Relaxed structures from a DFT study of the ligand transfer F* + Al(CH3)3 → CH3* + AlF(CH3)2, which hands CH3 to a top Al atom (originally bonded to 4 F and 2 O) on amorphous AlOF

They can include metastable forms and reference structures, such as a clean host or a free molecule. Learned potentials proposed many of the starting structures, and made any amorphous part.

A slab (Al37C3F36H9O36), relaxed in r2SCAN+rVV10 with the first 50 atoms held:
121
Lattice="11.8 0 0 0 11.8 0 0 0 27.5" pbc="T T F"
F 10.697 7.894 6
F 9.956 0.698 6.312
F 0.081 10.541 6.388
F 7.578 2.884 6.626
F 10.168 3.12 6.922
Al 11.182 9.065 7.038
F 0.736 4.896 7.112
F 4.406 11.67 7.09
F 0.494 1.266 7.216
F 5.581 4.692 7.21
Al 8.903 1.732 7.39
Al 10.992 11.716 7.613
F 3.149 5.864 7.743
O 7.801 0.434 7.751
O 10.007 10.14 7.834
Al 11.315 3.894 7.93
F 7.989 8.231 7.868
F 2.638 10.022 7.952
Al 6.657 3.512 8.078
O 0.449 8.503 8.326
O 5.63 2.116 8.474
Al 1.987 4.706 8.517
Al 3.735 11.307 8.586
O 10.121 1.186 8.706
Al 4.669 5.369 8.722
Al 6.506 0.613 8.793
F 8.25 3.054 8.789
O 0.904 3.211 8.783
F 10.396 4.955 8.819
Al 1.187 1.349 8.881
O 0.516 11.398 8.9
O 2.969 1.115 9.017
O 3.532 3.892 8.958
O 5.281 7.063 9.12
Al 8.951 9.459 9.069
Al 6.886 7.761 9.151
Al 1.305 9.852 9.228
F 1.041 6.029 9.378
O 5.343 11.234 9.398
Al 4.187 2.355 9.492
O 6.14 4.533 9.494
Al 11.675 7.544 9.806
O 9.956 8.141 9.762
O 7.263 9.385 9.835
O 7.86 6.577 10.014
F 2.766 10.49 10.148
Al 9.255 0.782 10.188
F 3.42 5.972 10.242
F 9.342 10.8 10.253
O 7.462 0.971 10.381
F 0.755 1.46 10.578
O 0.724 8.903 10.715
Al 5.918 10.282 10.809
Al 6.992 5.262 10.899
Al 4.432 7.226 10.886
O 4.868 8.911 10.983
O 4.984 2.058 11.056
Al 9.278 7.045 11.052
O 10.994 6.368 11.153
Al 6.72 2.139 11.517
F 2.419 3.484 11.497
O 10.014 1.183 11.672
O 7.486 3.705 11.733
O 5.572 6.072 11.683
F 11.798 3.477 11.759
F 2.734 1.143 11.987
O 4.714 11.148 11.996
Al 1.189 2.129 12.115
Al 11.622 5.158 12.245
O 3.211 7.778 12.212
O 8.234 5.961 12.297
Al 3.732 9.595 12.268
O 9.193 8.198 12.423
Al 0.604 9.385 12.398
F 6.9 9.865 12.396
Al 4.493 1.06 12.544
O 2.109 10.221 12.846
O 1.405 5.418 12.95
O 10.964 10.267 12.975
Al 10.585 0.33 13.06
O 0.558 0.778 13.098
O 6.322 1.282 13.051
Al 2.824 4.161 13.111
F 10.25 4.687 13.21
F 0.685 7.878 13.241
F 4.098 2.913 13.323
Al 8.304 4.448 13.283
Al 9.266 9.732 13.305
Al 5.42 5.996 13.424
Al 2.358 6.869 13.473
O 8.836 11.453 13.529
F 1.651 2.966 13.716
O 3.757 5.545 13.681
Al 8.174 7.264 13.655
F 6.511 4.74 13.942
O 6.35 7.42 13.886
F 4.661 9.338 13.855
Al 1.886 11.658 13.87
Al 6.424 9.217 14.034
F 3.538 0.491 14.085
Al 7.399 0.453 14.14
F 8.491 2.984 14.093
H 10.022 1.704 14.497
O 8.17 8.929 14.484
F 8.636 5.918 14.675
F 6.418 10.876 14.719
F 2.482 7.484 15.011
H 10.647 0.056 15.188
C 10.531 1.141 15.296
F 1.406 11.241 15.39
H 11.509 1.579 15.473
F 7.648 1.117 15.694
H 9.065 3.942 16.682
Al 9.192 1.369 16.805
H 8.943 10.663 17.365
C 9.025 3.193 17.477
C 9.039 11.588 17.946
H 8.082 3.345 18.013
H 9.823 3.438 18.185
H 9.916 11.457 18.587
H 8.172 11.635 18.612

A slab (Al37C3F36H9O36), relaxed in r2SCAN+rVV10 with the first 50 atoms held:
121
Lattice="11.8 0 0 0 11.8 0 0 0 27.5" pbc="T T F"
F 10.697 7.894 6
F 9.956 0.698 6.312
F 0.081 10.541 6.388
F 7.578 2.884 6.626
F 10.168 3.12 6.922
Al 11.182 9.065 7.038
F 0.736 4.896 7.112
F 4.406 11.67 7.09
F 0.494 1.266 7.216
F 5.581 4.692 7.21
Al 8.903 1.732 7.39
Al 10.992 11.716 7.613
F 3.149 5.864 7.743
O 7.801 0.434 7.751
O 10.007 10.14 7.834
Al 11.315 3.894 7.93
F 7.989 8.231 7.868
F 2.638 10.022 7.952
Al 6.657 3.512 8.078
O 0.449 8.503 8.326
O 5.63 2.116 8.474
Al 1.987 4.706 8.517
Al 3.735 11.307 8.586
O 10.121 1.186 8.706
Al 4.669 5.369 8.722
Al 6.506 0.613 8.793
F 8.25 3.054 8.789
O 0.904 3.211 8.783
F 10.396 4.955 8.819
Al 1.187 1.349 8.881
O 0.516 11.398 8.9
O 2.969 1.115 9.017
O 3.532 3.892 8.958
O 5.281 7.063 9.12
Al 8.951 9.459 9.069
Al 6.886 7.761 9.151
Al 1.305 9.852 9.228
F 1.041 6.029 9.378
O 5.343 11.234 9.398
Al 4.187 2.355 9.492
O 6.14 4.533 9.494
Al 11.675 7.544 9.806
O 9.956 8.141 9.762
O 7.263 9.385 9.835
O 7.86 6.577 10.014
F 2.766 10.49 10.148
Al 9.255 0.782 10.188
F 3.42 5.972 10.242
F 9.342 10.8 10.253
O 7.462 0.971 10.381
F 0.789 1.446 10.608
O 0.753 8.883 10.707
Al 5.93 10.293 10.818
Al 6.999 5.259 10.903
Al 4.44 7.226 10.897
O 4.896 8.91 11.015
O 4.97 2.035 11.068
Al 9.28 7.044 11.059
O 11.005 6.376 11.16
Al 6.713 2.136 11.519
F 2.429 3.448 11.523
O 10.038 1.215 11.625
O 7.488 3.698 11.725
O 5.583 6.07 11.69
F 0.004 3.49 11.756
O 4.725 11.156 12.006
F 2.678 1.097 12.113
Al 1.164 2.145 12.156
O 3.223 7.787 12.229
Al 11.641 5.172 12.257
O 8.258 5.946 12.296
Al 3.758 9.603 12.298
O 9.202 8.202 12.433
Al 0.656 9.349 12.388
F 6.966 9.921 12.398
Al 4.516 1.055 12.601
O 2.117 10.243 12.845
Al 10.612 0.239 12.885
O 10.988 10.236 12.875
O 1.433 5.411 12.953
O 6.375 1.277 13.06
Al 2.849 4.144 13.135
O 0.468 0.828 13.199
F 10.272 4.686 13.217
F 4.11 2.877 13.319
Al 8.336 4.412 13.282
F 0.703 7.863 13.257
Al 9.302 9.73 13.339
Al 5.455 6 13.438
Al 2.394 6.853 13.489
O 9.005 11.517 13.645
F 1.656 2.97 13.743
O 3.789 5.534 13.681
Al 8.194 7.258 13.661
F 6.558 4.74 13.939
O 6.377 7.444 13.875
F 4.705 9.372 13.876
Al 1.888 11.686 13.879
F 8.563 2.887 14.004
Al 6.47 9.257 14.041
F 3.566 0.451 14.138
Al 7.515 0.566 14.197
O 8.205 8.937 14.498
F 8.666 5.917 14.672
F 6.529 10.926 14.692
F 2.523 7.49 15.014
F 1.34 11.223 15.36
H 5.355 3.164 15.49
F 7.717 1.144 15.767
H 4.565 1.774 16.24
C 5.22 2.63 16.434
H 8.264 4.294 16.645
H 4.658 3.302 17.095
Al 6.941 2.141 17.28
H 9.293 3.175 17.532
C 8.274 3.572 17.467
H 8.114 4.148 18.385
H 6.24 11.687 18.361
C 6.914 0.709 18.622
H 7.905 0.276 18.792
H 6.575 1.083 19.593

A slab (Al37C3F36H9O36), relaxed in r2SCAN+rVV10 with the first 50 atoms held:
121
Lattice="11.8 0 0 0 11.8 0 0 0 27.5" pbc="T T F"
F 10.697 7.894 6
F 9.956 0.698 6.312
F 0.081 10.541 6.388
F 7.578 2.884 6.626
F 10.168 3.12 6.922
Al 11.182 9.065 7.038
F 0.736 4.896 7.112
F 4.406 11.67 7.09
F 0.494 1.266 7.216
F 5.581 4.692 7.21
Al 8.903 1.732 7.39
Al 10.992 11.716 7.613
F 3.149 5.864 7.743
O 7.801 0.434 7.751
O 10.007 10.14 7.834
Al 11.315 3.894 7.93
F 7.989 8.231 7.868
F 2.638 10.022 7.952
Al 6.657 3.512 8.078
O 0.449 8.503 8.326
O 5.63 2.116 8.474
Al 1.987 4.706 8.517
Al 3.735 11.307 8.586
O 10.121 1.186 8.706
Al 4.669 5.369 8.722
Al 6.506 0.613 8.793
F 8.25 3.054 8.789
O 0.904 3.211 8.783
F 10.396 4.955 8.819
Al 1.187 1.349 8.881
O 0.516 11.398 8.9
O 2.969 1.115 9.017
O 3.532 3.892 8.958
O 5.281 7.063 9.12
Al 8.951 9.459 9.069
Al 6.886 7.761 9.151
Al 1.305 9.852 9.228
F 1.041 6.029 9.378
O 5.343 11.234 9.398
Al 4.187 2.355 9.492
O 6.14 4.533 9.494
Al 11.675 7.544 9.806
O 9.956 8.141 9.762
O 7.263 9.385 9.835
O 7.86 6.577 10.014
F 2.766 10.49 10.148
Al 9.255 0.782 10.188
F 3.42 5.972 10.242
F 9.342 10.8 10.253
O 7.462 0.971 10.381
F 0.756 1.46 10.578
O 0.724 8.903 10.716
Al 5.918 10.282 10.809
Al 6.991 5.262 10.899
Al 4.432 7.226 10.886
O 4.868 8.91 10.984
O 4.984 2.058 11.056
Al 9.278 7.045 11.052
O 10.994 6.368 11.154
Al 6.72 2.139 11.518
F 2.421 3.485 11.497
O 10.016 1.183 11.671
O 7.484 3.706 11.735
O 5.572 6.072 11.683
F 0 3.476 11.759
F 2.736 1.144 11.985
O 4.713 11.147 11.996
Al 1.191 2.127 12.114
Al 11.621 5.156 12.245
O 3.212 7.777 12.215
O 8.233 5.961 12.297
Al 3.733 9.595 12.271
O 9.193 8.198 12.422
Al 0.604 9.385 12.398
F 6.9 9.866 12.396
Al 4.493 1.059 12.545
O 2.109 10.219 12.85
O 1.404 5.417 12.951
O 10.965 10.267 12.976
Al 10.586 0.331 13.059
O 0.561 0.775 13.097
O 6.322 1.281 13.053
Al 2.825 4.161 13.111
F 10.247 4.682 13.207
F 0.684 7.876 13.24
F 4.099 2.912 13.324
Al 8.302 4.449 13.286
Al 9.267 9.732 13.303
Al 5.419 5.998 13.424
Al 2.357 6.868 13.474
O 8.837 11.453 13.528
F 1.652 2.964 13.717
O 3.756 5.545 13.683
Al 8.175 7.264 13.654
F 6.51 4.743 13.944
O 6.35 7.422 13.885
F 4.662 9.339 13.858
Al 1.883 11.655 13.876
Al 6.425 9.218 14.034
F 3.535 0.49 14.086
Al 7.402 0.454 14.141
F 8.48 2.981 14.09
H 10.029 1.724 14.461
O 8.171 8.93 14.483
F 8.637 5.919 14.673
F 6.42 10.878 14.721
F 2.478 7.481 15.013
H 10.615 0.087 15.212
C 10.531 1.178 15.275
H 11.518 1.6 15.438
F 1.393 11.246 15.395
F 7.66 1.111 15.696
H 9.542 4.071 16.631
Al 9.199 1.513 16.772
H 7.924 3.692 17.191
C 8.973 3.389 17.271
H 9.047 10.866 17.573
C 9.112 0.045 18.06
H 9.277 3.588 18.302
H 9.999 0.011 18.7
H 8.249 0.128 18.727

A slab (Al36CF35H3O36), relaxed in r2SCAN+rVV10 with the first 50 atoms held:
111
Lattice="11.8 0 0 0 11.8 0 0 0 27.5" pbc="T T F"
F 10.697 7.894 6
F 9.956 0.698 6.312
F 0.081 10.541 6.388
F 7.578 2.884 6.626
F 10.168 3.12 6.922
Al 11.182 9.065 7.038
F 0.736 4.896 7.112
F 4.406 11.67 7.09
F 0.494 1.266 7.216
F 5.581 4.692 7.21
Al 8.903 1.732 7.39
Al 10.992 11.716 7.613
F 3.149 5.864 7.743
O 7.801 0.434 7.751
O 10.007 10.14 7.834
Al 11.315 3.894 7.93
F 7.989 8.231 7.868
F 2.638 10.022 7.952
Al 6.657 3.512 8.078
O 0.449 8.503 8.326
O 5.63 2.116 8.474
Al 1.987 4.706 8.517
Al 3.735 11.307 8.586
O 10.121 1.186 8.706
Al 4.669 5.369 8.722
Al 6.506 0.613 8.793
F 8.25 3.054 8.789
O 0.904 3.211 8.783
F 10.396 4.955 8.819
Al 1.187 1.349 8.881
O 0.516 11.398 8.9
O 2.969 1.115 9.017
O 3.532 3.892 8.958
O 5.281 7.063 9.12
Al 8.951 9.459 9.069
Al 6.886 7.761 9.151
Al 1.305 9.852 9.228
F 1.041 6.029 9.378
O 5.343 11.234 9.398
Al 4.187 2.355 9.492
O 6.14 4.533 9.494
Al 11.675 7.544 9.806
O 9.956 8.141 9.762
O 7.263 9.385 9.835
O 7.86 6.577 10.014
F 2.766 10.49 10.148
Al 9.255 0.782 10.188
F 3.42 5.972 10.242
F 9.342 10.8 10.253
O 7.462 0.971 10.381
F 0.765 1.519 10.626
O 0.759 8.886 10.708
Al 5.931 10.287 10.811
Al 7.002 5.244 10.901
Al 4.449 7.224 10.888
Al 9.303 7.02 11.045
O 4.894 8.91 10.989
O 4.939 2.006 11.075
O 11.025 6.388 11.113
Al 6.68 2.097 11.524
F 2.364 3.399 11.522
O 10.04 1.19 11.627
O 5.59 6.06 11.687
O 7.379 3.676 11.779
F 11.672 3.607 11.996
O 4.72 11.146 11.998
F 2.614 1.076 12.22
Al 1.055 2.215 12.204
O 3.266 7.786 12.239
O 8.314 5.875 12.311
Al 3.765 9.597 12.29
Al 11.722 5.372 12.355
O 9.188 8.174 12.412
Al 0.674 9.348 12.392
F 6.951 9.904 12.403
Al 4.511 1.031 12.612
O 1.589 5.457 12.832
O 2.129 10.252 12.835
Al 10.59 0.214 12.902
O 10.995 10.215 12.885
O 6.377 1.225 13.058
Al 2.873 4.158 13.101
O 0.42 0.857 13.221
F 0.753 7.857 13.25
F 4.119 2.883 13.317
Al 9.313 9.685 13.328
Al 8.163 4.407 13.356
Al 5.446 6.002 13.431
Al 2.459 6.865 13.508
H 9.196 2.134 13.633
O 8.969 11.451 13.622
O 3.818 5.521 13.743
F 10.751 5.597 13.682
Al 8.238 7.219 13.668
F 1.665 3.021 13.772
O 6.401 7.41 13.847
Al 1.924 11.75 13.808
F 4.714 9.33 13.856
F 6.449 4.677 13.985
Al 6.478 9.193 14.026
F 3.642 0.445 14.156
Al 7.447 0.422 14.222
C 9.259 3.065 14.202
H 10.305 3.364 14.211
O 8.222 8.896 14.495
F 6.485 10.818 14.744
F 8.478 5.898 14.754
F 2.565 7.51 15.032
H 8.959 2.882 15.232
F 1.42 11.314 15.32
F 7.586 1.188 15.669

A slab (Al37C3F36H9O36), relaxed in r2SCAN+rVV10 with the first 50 atoms held:
121
Lattice="11.8 0 0 0 11.8 0 0 0 27.5" pbc="T T F"
F 10.697 7.894 6
F 9.956 0.698 6.312
F 0.081 10.541 6.388
F 7.578 2.884 6.626
F 10.168 3.12 6.922
Al 11.182 9.065 7.038
F 0.736 4.896 7.112
F 4.406 11.67 7.09
F 0.494 1.266 7.216
F 5.581 4.692 7.21
Al 8.903 1.732 7.39
Al 10.992 11.716 7.613
F 3.149 5.864 7.743
O 7.801 0.434 7.751
O 10.007 10.14 7.834
Al 11.315 3.894 7.93
F 7.989 8.231 7.868
F 2.638 10.022 7.952
Al 6.657 3.512 8.078
O 0.449 8.503 8.326
O 5.63 2.116 8.474
Al 1.987 4.706 8.517
Al 3.735 11.307 8.586
O 10.121 1.186 8.706
Al 4.669 5.369 8.722
Al 6.506 0.613 8.793
F 8.25 3.054 8.789
O 0.904 3.211 8.783
F 10.396 4.955 8.819
Al 1.187 1.349 8.881
O 0.516 11.398 8.9
O 2.969 1.115 9.017
O 3.532 3.892 8.958
O 5.281 7.063 9.12
Al 8.951 9.459 9.069
Al 6.886 7.761 9.151
Al 1.305 9.852 9.228
F 1.041 6.029 9.378
O 5.343 11.234 9.398
Al 4.187 2.355 9.492
O 6.14 4.533 9.494
Al 11.675 7.544 9.806
O 9.956 8.141 9.762
O 7.263 9.385 9.835
O 7.86 6.577 10.014
F 2.766 10.49 10.148
Al 9.255 0.782 10.188
F 3.42 5.972 10.242
F 9.342 10.8 10.253
O 7.462 0.971 10.381
F 0.797 1.438 10.616
O 0.806 8.854 10.675
Al 5.94 10.284 10.814
Al 6.997 5.26 10.905
Al 4.449 7.227 10.875
O 4.862 8.917 10.975
O 4.967 2.037 11.095
O 10.993 6.381 11.14
Al 9.274 7.097 11.118
Al 6.736 2.122 11.54
F 2.402 3.418 11.539
O 9.983 1.217 11.656
F 11.754 3.48 11.746
O 7.476 3.702 11.742
O 5.538 6.035 11.678
O 4.72 11.155 11.994
F 2.641 1.083 12.211
Al 1.101 2.145 12.174
Al 11.598 5.165 12.216
O 8.196 5.965 12.308
O 3.251 7.783 12.259
Al 0.67 9.406 12.308
Al 3.767 9.615 12.275
F 6.896 9.868 12.369
Al 4.58 1.029 12.624
O 9.3 8.151 12.594
O 11.033 10.263 12.747
O 2.138 10.249 12.82
Al 10.563 0.193 12.882
O 1.401 5.399 12.901
O 6.422 1.24 13.069
Al 2.822 4.141 13.134
F 0.751 7.871 13.133
O 0.429 0.838 13.214
F 10.265 4.763 13.229
Al 8.285 4.441 13.305
F 4.104 2.934 13.372
Al 5.402 5.994 13.418
Al 2.331 6.834 13.399
O 3.71 5.579 13.739
Al 8.139 7.264 13.688
F 1.618 2.994 13.762
Al 9.605 9.573 13.792
O 9.093 11.431 13.808
Al 1.929 11.746 13.787
F 6.465 4.718 13.945
O 6.3 7.431 13.85
F 4.657 9.369 13.878
Al 6.447 9.257 14.006
F 8.599 2.97 14.055
F 3.636 0.461 14.155
Al 7.56 0.501 14.265
O 8.096 8.882 14.566
F 8.57 5.88 14.693
F 6.48 10.903 14.674
H 10.993 7.885 14.78
F 2.11 7.407 15.061
H 11.778 9.532 15.224
C 10.92 8.857 15.271
F 1.455 11.217 15.294
H 11.509 5.405 15.472
F 7.622 1.166 15.768
H 10.383 8.85 16.218
Al 0.716 7.65 16.305
C 0.019 5.836 16.429
H 0.756 5.152 16.86
H 10.935 5.789 17.073
H 1.896 9.675 17.294
C 1.496 8.741 17.695
H 2.31 8.22 18.207
H 0.761 9.01 18.458

A slab (Al37C3F36H9O36), relaxed in r2SCAN+rVV10 with the first 50 atoms held:
121
Lattice="11.8 0 0 0 11.8 0 0 0 27.5" pbc="T T F"
F 10.697 7.894 6
F 9.956 0.698 6.312
F 0.081 10.541 6.388
F 7.578 2.884 6.626
F 10.168 3.12 6.922
Al 11.182 9.065 7.038
F 0.736 4.896 7.112
F 4.406 11.67 7.09
F 0.494 1.266 7.216
F 5.581 4.692 7.21
Al 8.903 1.732 7.39
Al 10.992 11.716 7.613
F 3.149 5.864 7.743
O 7.801 0.434 7.751
O 10.007 10.14 7.834
Al 11.315 3.894 7.93
F 7.989 8.231 7.868
F 2.638 10.022 7.952
Al 6.657 3.512 8.078
O 0.449 8.503 8.326
O 5.63 2.116 8.474
Al 1.987 4.706 8.517
Al 3.735 11.307 8.586
O 10.121 1.186 8.706
Al 4.669 5.369 8.722
Al 6.506 0.613 8.793
F 8.25 3.054 8.789
O 0.904 3.211 8.783
F 10.396 4.955 8.819
Al 1.187 1.349 8.881
O 0.516 11.398 8.9
O 2.969 1.115 9.017
O 3.532 3.892 8.958
O 5.281 7.063 9.12
Al 8.951 9.459 9.069
Al 6.886 7.761 9.151
Al 1.305 9.852 9.228
F 1.041 6.029 9.378
O 5.343 11.234 9.398
Al 4.187 2.355 9.492
O 6.14 4.533 9.494
Al 11.675 7.544 9.806
O 9.956 8.141 9.762
O 7.263 9.385 9.835
O 7.86 6.577 10.014
F 2.766 10.49 10.148
Al 9.255 0.782 10.188
F 3.42 5.972 10.242
F 9.342 10.8 10.253
O 7.462 0.971 10.381
F 0.755 1.46 10.578
O 0.724 8.903 10.715
Al 5.918 10.282 10.809
Al 6.992 5.262 10.899
Al 4.431 7.226 10.886
O 4.868 8.911 10.983
O 4.984 2.058 11.056
Al 9.278 7.045 11.052
O 10.995 6.369 11.153
Al 6.72 2.139 11.517
F 2.421 3.484 11.497
O 10.014 1.184 11.671
O 7.486 3.705 11.734
O 5.572 6.072 11.683
F -0.001 3.478 11.758
F 2.734 1.143 11.987
O 4.714 11.147 11.997
Al 1.188 2.128 12.115
Al 11.623 5.158 12.243
O 3.211 7.777 12.212
O 8.233 5.962 12.297
Al 3.732 9.595 12.268
O 9.193 8.198 12.423
Al 0.604 9.385 12.398
F 6.899 9.864 12.396
Al 4.493 1.06 12.545
O 2.108 10.221 12.847
O 1.405 5.418 12.949
O 10.964 10.267 12.975
Al 10.585 0.33 13.059
O 0.558 0.778 13.098
O 6.322 1.282 13.052
Al 2.825 4.161 13.11
F 10.249 4.687 13.206
F 0.685 7.877 13.241
F 4.098 2.912 13.323
Al 8.305 4.449 13.285
Al 9.266 9.732 13.304
Al 5.42 5.995 13.425
Al 2.358 6.869 13.473
O 8.835 11.453 13.526
F 1.651 2.965 13.716
O 3.757 5.545 13.681
Al 8.175 7.264 13.655
F 6.512 4.741 13.943
O 6.35 7.42 13.886
F 4.66 9.337 13.855
Al 1.885 11.658 13.871
Al 6.423 9.216 14.034
F 3.537 0.491 14.086
Al 7.398 0.45 14.14
F 8.492 2.989 14.1
H 10.024 1.705 14.496
O 8.169 8.929 14.483
F 8.638 5.919 14.675
F 6.416 10.875 14.72
F 2.482 7.484 15.011
H 10.653 0.055 15.18
C 10.532 1.14 15.292
F 1.402 11.245 15.392
H 11.509 1.579 15.473
F 7.651 1.112 15.694
Al 9.194 1.334 16.808
H 9.057 3.908 16.76
H 8.926 10.616 17.282
C 9.015 3.135 17.533
C 9.058 11.514 17.897
H 8.067 3.264 18.066
H 9.806 3.363 18.255
H 9.957 11.345 18.498
H 8.217 11.545 18.596

A slab (Al37C3F36H9O36), relaxed in r2SCAN+rVV10 with the first 50 atoms held:
121
Lattice="11.8 0 0 0 11.8 0 0 0 27.5" pbc="T T F"
F 10.697 7.894 6
F 9.956 0.698 6.312
F 0.081 10.541 6.388
F 7.578 2.884 6.626
F 10.168 3.12 6.922
Al 11.182 9.065 7.038
F 0.736 4.896 7.112
F 4.406 11.67 7.09
F 0.494 1.266 7.216
F 5.581 4.692 7.21
Al 8.903 1.732 7.39
Al 10.992 11.716 7.613
F 3.149 5.864 7.743
O 7.801 0.434 7.751
O 10.007 10.14 7.834
Al 11.315 3.894 7.93
F 7.989 8.231 7.868
F 2.638 10.022 7.952
Al 6.657 3.512 8.078
O 0.449 8.503 8.326
O 5.63 2.116 8.474
Al 1.987 4.706 8.517
Al 3.735 11.307 8.586
O 10.121 1.186 8.706
Al 4.669 5.369 8.722
Al 6.506 0.613 8.793
F 8.25 3.054 8.789
O 0.904 3.211 8.783
F 10.396 4.955 8.819
Al 1.187 1.349 8.881
O 0.516 11.398 8.9
O 2.969 1.115 9.017
O 3.532 3.892 8.958
O 5.281 7.063 9.12
Al 8.951 9.459 9.069
Al 6.886 7.761 9.151
Al 1.305 9.852 9.228
F 1.041 6.029 9.378
O 5.343 11.234 9.398
Al 4.187 2.355 9.492
O 6.14 4.533 9.494
Al 11.675 7.544 9.806
O 9.956 8.141 9.762
O 7.263 9.385 9.835
O 7.86 6.577 10.014
F 2.766 10.49 10.148
Al 9.255 0.782 10.188
F 3.42 5.972 10.242
F 9.342 10.8 10.253
O 7.462 0.971 10.381
F 0.789 1.446 10.608
O 0.753 8.883 10.707
Al 5.929 10.293 10.818
Al 6.999 5.259 10.902
Al 4.44 7.226 10.897
O 4.896 8.91 11.015
O 4.97 2.035 11.068
Al 9.28 7.044 11.059
O 11.005 6.376 11.16
Al 6.713 2.136 11.519
F 2.429 3.448 11.523
O 10.038 1.216 11.625
O 7.488 3.698 11.724
O 5.583 6.07 11.69
F 0.004 3.491 11.756
O 4.725 11.156 12.006
F 2.677 1.097 12.113
Al 1.165 2.145 12.156
O 3.223 7.787 12.229
Al 11.641 5.172 12.257
O 8.258 5.946 12.297
Al 3.758 9.603 12.298
O 9.201 8.202 12.433
Al 0.656 9.349 12.388
F 6.966 9.921 12.397
Al 4.516 1.056 12.601
O 2.117 10.243 12.845
Al 10.612 0.239 12.885
O 10.987 10.237 12.874
O 1.433 5.411 12.954
O 6.375 1.278 13.06
Al 2.849 4.144 13.135
O 0.468 0.829 13.199
F 10.272 4.685 13.216
F 4.11 2.876 13.319
Al 8.335 4.412 13.281
F 0.703 7.863 13.257
Al 9.302 9.73 13.339
Al 5.455 6 13.438
Al 2.393 6.853 13.489
O 9.005 11.518 13.644
F 1.656 2.97 13.743
O 3.789 5.533 13.681
Al 8.194 7.259 13.662
F 6.559 4.74 13.938
O 6.377 7.445 13.874
F 4.705 9.373 13.876
Al 1.888 11.686 13.879
F 8.561 2.886 14.004
Al 6.47 9.258 14.041
F 3.566 0.451 14.138
Al 7.515 0.567 14.197
O 8.204 8.938 14.498
F 8.667 5.919 14.673
F 6.529 10.927 14.69
F 2.523 7.49 15.014
F 1.34 11.224 15.36
H 5.357 3.159 15.486
F 7.717 1.144 15.768
H 4.564 1.771 16.238
C 5.218 2.628 16.432
H 8.249 4.306 16.657
H 4.654 3.301 17.088
Al 6.939 2.14 17.28
H 9.291 3.181 17.523
C 8.269 3.574 17.47
H 8.113 4.137 18.397
H 6.233 11.689 18.364
C 6.913 0.707 18.622
H 7.902 0.269 18.785
H 6.581 1.081 19.596
